Relaxed point defects in TiCu3AgTe4 (P-43m)

Each is one defect in a periodic cell, named by the atoms that it adds and removes. Nearby atoms may have rearranged, and its site needn't be the most stable one. Unless it was free, the lattice is the bulk crystal's, which may come from another functional.

One interstitial H atom (Ag6Cu18HTe24Ti6, charge +1), loosely relaxed in r2SCAN:
55
Lattice="-6.1346 -6.1346 6.1346 -6.1346 6.1346 6.1346 -6.1346 0 -12.2692" pbc="T T T"
Ag -9.202 3.053 -9.183
Cu -6.148 -0.117 -9.128
Te -7.623 1.457 -7.641
Ti -12.248 -6.12 -6.103
Cu -9.213 -0.01 -6.131
Ti -6.134 -0.021 -6.113
Cu -12.263 3.053 -6.135
H -11.686 -4.05 -5.528
Te -7.643 -1.506 -4.64
Te -10.772 1.484 -4.637
Te -4.627 1.47 -4.635
Te -10.554 -4.967 -4.42
Cu -12.275 -0.007 -3.075
Cu -6.139 -0.012 -3.065
Ag -15.333 3.06 -3.051
Ag -9.208 3.054 -3.06
Ag -9.195 -3.028 -3.048
Te -10.782 -1.495 -1.509
Te -4.651 -1.5 -1.488
Te -13.768 1.469 -1.487
Te -7.62 1.487 -1.497
Te -10.76 4.585 -1.434
Cu -12.244 -3.11 -0.025
Cu -6.145 -3.072 0.008
Cu -15.261 -0.105 -0.017
Ti -12.261 -0.023 0.005
Cu -9.196 -0.005 -0.016
Ti -6.144 -0.003 0.01
Cu -3.096 -0.019 0.02
Cu -12.282 3.025 0.034
Cu -6.125 3.057 0.002
Cu -9.185 6.123 0.013
Te -13.717 -1.556 1.504
Te -7.643 -1.494 1.492
Te -10.766 1.457 1.501
Te -4.644 1.49 1.506
Te -7.617 4.629 1.501
Ag -9.208 -3.06 3.071
Cu -12.258 -0.026 3.073
Cu -6.172 0.021 3.058
Ag -9.226 3.075 3.056
Te -7.675 -4.736 4.596
Te -10.768 -1.496 4.648
Te -4.656 -1.465 4.603
Te -13.757 1.476 4.637
Te -7.636 1.516 4.633
Te -4.656 4.641 4.647
Cu -6.408 -2.886 5.875
Ti -12.264 -0.005 6.143
Cu -9.216 0.037 6.111
Ti -6.147 0.019 6.136
Te -7.681 -1.465 7.623
Te -10.771 1.505 7.63
Te -7.627 4.628 7.61
Cu -12.241 -0.015 9.178

One interstitial H atom (Ag6Cu18HTe24Ti6, charge -1), loosely relaxed in r2SCAN:
55
Lattice="-6.1346 -6.1346 6.1346 -6.1346 6.1346 6.1346 -6.1346 0 -12.2692" pbc="T T T"
Te -7.666 -1.517 -10.663
Cu -6.124 -0.014 -9.237
Ag -9.238 -3.11 -9.14
Te -10.767 -1.47 -7.61
Te -7.601 1.485 -7.632
Cu -12.264 -3.087 -6.13
Ti -12.261 0.018 -6.119
Cu -9.189 0.022 -6.126
Ti -6.135 -0.004 -6.122
Te -10.794 -4.667 -4.661
Te -13.739 -1.475 -4.624
Te -7.635 -1.497 -4.627
Te -10.759 1.517 -4.641
Te -4.635 1.488 -4.643
Ag -9.263 -3.114 -3.106
Cu -12.231 0.017 -3.065
Cu -6.138 -0.003 -3.07
Ag -9.203 3.09 -3.061
Te -16.768 -1.505 -1.513
Te -10.745 -1.475 -1.486
Te -4.641 -1.482 -1.494
Te -13.735 1.485 -1.475
Te -7.625 1.504 -1.504
Te -10.77 4.651 -1.487
Cu -9.196 -6.127 -0.012
Cu -12.25 -3.062 -0.007
Cu -6.124 -3.064 0.004
Cu -15.343 0.004 0.016
Ti -12.244 0.006 0.022
Cu -9.191 0.026 0.005
Ti -6.135 0.007 -0.009
Cu -3.034 0.004 -0.013
Cu -12.251 3.074 0.011
Cu -6.139 3.073 0.004
Te -13.743 -1.487 1.504
Te -7.623 -1.479 1.494
Te -10.757 1.507 1.516
Te -4.637 1.482 1.48
Te -7.642 4.642 1.492
Ag -9.251 -3.022 3.042
Ag -3.031 3.023 3.027
Cu -12.271 0.019 3.077
Cu -6.122 0.004 3.071
Ag -9.189 3.08 3.096
Te -7.646 -4.526 4.618
Te -13.763 1.513 4.645
Te -7.624 1.489 4.647
Te -10.781 -1.467 4.658
H -7.254 4.976 4.971
Ti -6.281 5.978 5.99
Cu -6.129 3.106 6.119
Ti -12.284 0.013 6.156
Cu -9.2 0.014 6.162
Te -10.791 1.484 7.654
Cu -12.279 -0.033 9.238

One interstitial H atom (Ag6Cu18HTe24Ti6, atomic moments summing to 0.8 μB), loosely relaxed in r2SCAN:
55
Lattice="-6.1346 -6.1346 6.1346 -6.1346 6.1346 6.1346 -6.1346 0 -12.2692" pbc="T T T"
Cu -6.169 -0.169 -9.083
Ag -9.218 3.092 -9.134
Te -7.615 1.453 -7.633
Ti -12.204 -5.922 -6.064
Cu -9.222 -0.011 -6.137
Ti -6.137 -0.033 -6.104
H -11.823 -4.169 -5.658
Te -10.792 1.492 -4.659
Te -7.655 -1.501 -4.622
Te -4.612 1.454 -4.634
Te -10.41 -5.191 -4.271
Ag -9.276 -3.061 -3.131
Cu -12.267 -0.018 -3.087
Cu -6.141 -0.009 -3.064
Ag -15.278 3.097 -3.068
Ag -9.227 3.062 -3.081
Te -10.749 -1.486 -1.516
Te -4.665 -1.499 -1.482
Te -13.755 1.458 -1.487
Te -7.617 1.506 -1.508
Te -10.766 4.538 -1.386
Cu -12.196 -3.128 -0.037
Cu -6.148 -3.063 0.026
Cu -15.213 -0.149 -0.032
Ti -12.243 -0.036 0.004
Cu -9.191 0.02 -0.019
Ti -6.137 0.021 0.009
Cu -3.108 -0.001 0
Cu -6.119 3.062 0.001
Cu -9.177 6.113 0.009
Cu -12.291 3.008 0.067
Te -1.486 -1.448 1.444
Te -13.665 -1.605 1.495
Te -7.638 -1.461 1.491
Te -10.771 1.449 1.528
Te -4.629 1.511 1.505
Te -7.614 4.621 1.491
Ag -9.223 -3.003 3.059
Cu -12.28 -0.027 3.091
Cu -6.149 0.043 3.057
Ag -9.225 3.088 3.065
Te -7.751 -4.752 4.514
Te -4.667 -1.482 4.598
Te -7.637 1.524 4.635
Te -10.771 -1.472 4.666
Te -13.759 1.502 4.655
Cu -6.422 -2.94 5.854
Ti -6.159 0.005 6.122
Cu -9.212 0.051 6.137
Cu -6.14 3.088 6.127
Ti -12.265 0.019 6.158
Te -7.677 -1.486 7.61
Te -10.768 1.522 7.648
Cu -12.26 -0.008 9.169
Te -10.814 -1.443 10.794
